Relaxed structures: P63/mmc V2AlC(0001) on P-6m2 NbN(10-10)

6 cells of V2AlC(0001) on 5 of NbN(10-10), with [11-20] along [0001]; the film is strained by −0.2% and −1.5% in the plane and +0.5% along its normal. The learned potential PET-MAD placed the film on the substrate, for up to three pairs of terminations. DFT then relaxed up to 6 Å on each side of the interface, with the rest of the substrate held and the rest of the film rigid, and the same atoms of each slab alone.

The interface (12 Al, 12 C, 25 N, 25 Nb and 24 V atoms), relaxed in r2SCAN+rVV10:
98
Lattice="2.8728 0 0 0 14.7403 0 0 0 38.4" pbc="T T F"
Nb 2.872 2.946 7.311
Nb 2.872 5.895 7.311
Nb 2.872 8.843 7.311
Nb 2.872 11.791 7.311
Nb 2.872 14.739 7.311
N 1.434 1.471 8.153
N 1.434 4.419 8.153
N 1.434 7.367 8.153
N 1.434 10.315 8.153
N 1.434 13.263 8.153
Nb 2.872 1.473 9.837
Nb 2.872 4.421 9.837
Nb 2.872 7.369 9.837
Nb 2.872 10.317 9.837
Nb 2.872 13.265 9.837
N 1.434 -0.001 10.698
N 1.434 2.947 10.698
N 1.434 5.895 10.698
N 1.434 8.843 10.698
N 1.434 11.791 10.698
Nb 0 0 12.402
Nb 0 2.948 12.402
Nb 0 5.896 12.402
Nb 0 8.844 12.402
Nb 0 11.792 12.402
N 1.436 1.474 13.253
N 1.436 4.422 13.253
N 1.436 7.37 13.253
N 1.436 10.318 13.253
N 1.436 13.266 13.253
Nb 0 1.481 14.941
Nb 0 10.315 14.938
Nb 0 13.267 14.929
Nb 0 4.433 14.988
Nb 0 7.36 14.989
N 1.437 2.962 15.813
N 1.437 8.833 15.813
N 1.437 11.803 15.76
N 1.437 14.732 15.768
N 1.437 5.899 15.881
Nb 0.001 2.906 17.519
Nb 0.001 8.893 17.512
Nb 0.001 11.797 17.463
Nb 0.001 14.728 17.468
Nb 0.001 5.892 17.608
N 1.437 1.414 18.112
N 1.437 10.37 18.117
N 1.437 13.259 18.312
N 1.437 4.378 18.503
N 1.437 7.446 18.553
V 0.001 13.238 19.932
V 1.438 1.127 20.002
V 1.438 10.749 20.002
V 0.001 3.606 20.116
V 1.437 5.872 20.088
V 0.001 8.141 20.077
C 1.438 9.131 21.121
C 0.001 11.59 21.125
C 1.438 14.138 21.061
C 0.001 1.864 21.167
C 1.438 4.264 21.318
C 0.001 6.66 21.286
V 0.001 0.149 22.233
V 1.438 12.446 22.236
V 1.438 2.602 22.348
V 0.001 9.959 22.271
V 0.001 5.069 22.392
V 1.438 7.538 22.359
Al 1.437 0.966 24.472
Al 0.001 3.423 24.472
Al 1.437 5.879 24.472
Al 0.001 8.336 24.472
Al 1.437 10.793 24.472
Al 0.001 13.249 24.472
V 0.003 0.152 26.627
V 1.439 2.609 26.627
V 0.003 5.066 26.627
V 1.439 7.522 26.627
V 0.003 9.979 26.627
V 1.439 12.436 26.627
C 0.003 1.792 27.771
C 1.439 4.249 27.771
C 0.003 6.706 27.771
C 1.439 9.162 27.771
C 0.003 11.619 27.771
C 1.439 14.076 27.771
V 1.44 0.975 28.901
V 0.004 3.432 28.901
V 1.44 5.889 28.901
V 0.004 8.345 28.901
V 1.44 10.802 28.901
V 0.004 13.259 28.901
Al 0.006 0.164 31.11
Al 1.443 2.621 31.11
Al 0.006 5.077 31.11
Al 1.443 7.534 31.11
Al 0.006 9.991 31.11
Al 1.443 12.448 31.11

The strained slab of P63/mmc V2AlC(0001) alone (12 Al, 12 C and 24 V atoms), relaxed in r2SCAN+rVV10:
48
Lattice="2.8728 0 0 0 14.7403 0 0 0 25.6" pbc="T T F"
V 1.438 1.009 7.282
V 0.002 3.464 7.282
V 1.439 5.922 7.282
V 0.002 8.379 7.282
V 1.439 10.835 7.282
V 0.002 13.291 7.282
C 0.002 1.817 8.34
C 1.439 4.274 8.339
C 0.002 6.731 8.34
C 1.439 9.188 8.34
C 0.002 11.644 8.34
C 1.439 14.101 8.339
V 0.002 0.175 9.501
V 1.439 2.632 9.501
V 0.002 5.088 9.501
V 1.439 7.545 9.501
V 0.003 10.002 9.501
V 1.439 12.459 9.501
Al 1.438 0.99 11.675
Al 0.002 3.446 11.675
Al 1.438 5.903 11.675
Al 0.002 8.36 11.675
Al 1.438 10.816 11.675
Al 0.002 13.273 11.675
V 0.004 0.176 13.829
V 1.44 2.633 13.829
V 0.004 5.089 13.829
V 1.44 7.546 13.829
V 0.004 10.003 13.829
V 1.44 12.459 13.829
C 0.004 1.816 14.973
C 1.44 4.273 14.973
C 0.004 6.729 14.973
C 1.44 9.186 14.973
C 0.004 11.643 14.973
C 1.44 14.1 14.973
V 1.441 0.999 16.103
V 0.005 3.456 16.103
V 1.441 5.912 16.103
V 0.005 8.369 16.103
V 1.441 10.826 16.103
V 0.005 13.282 16.103
Al 0.007 0.188 18.313
Al 1.444 2.644 18.313
Al 0.007 5.101 18.313
Al 1.444 7.558 18.313
Al 0.007 10.015 18.313
Al 1.444 12.471 18.313
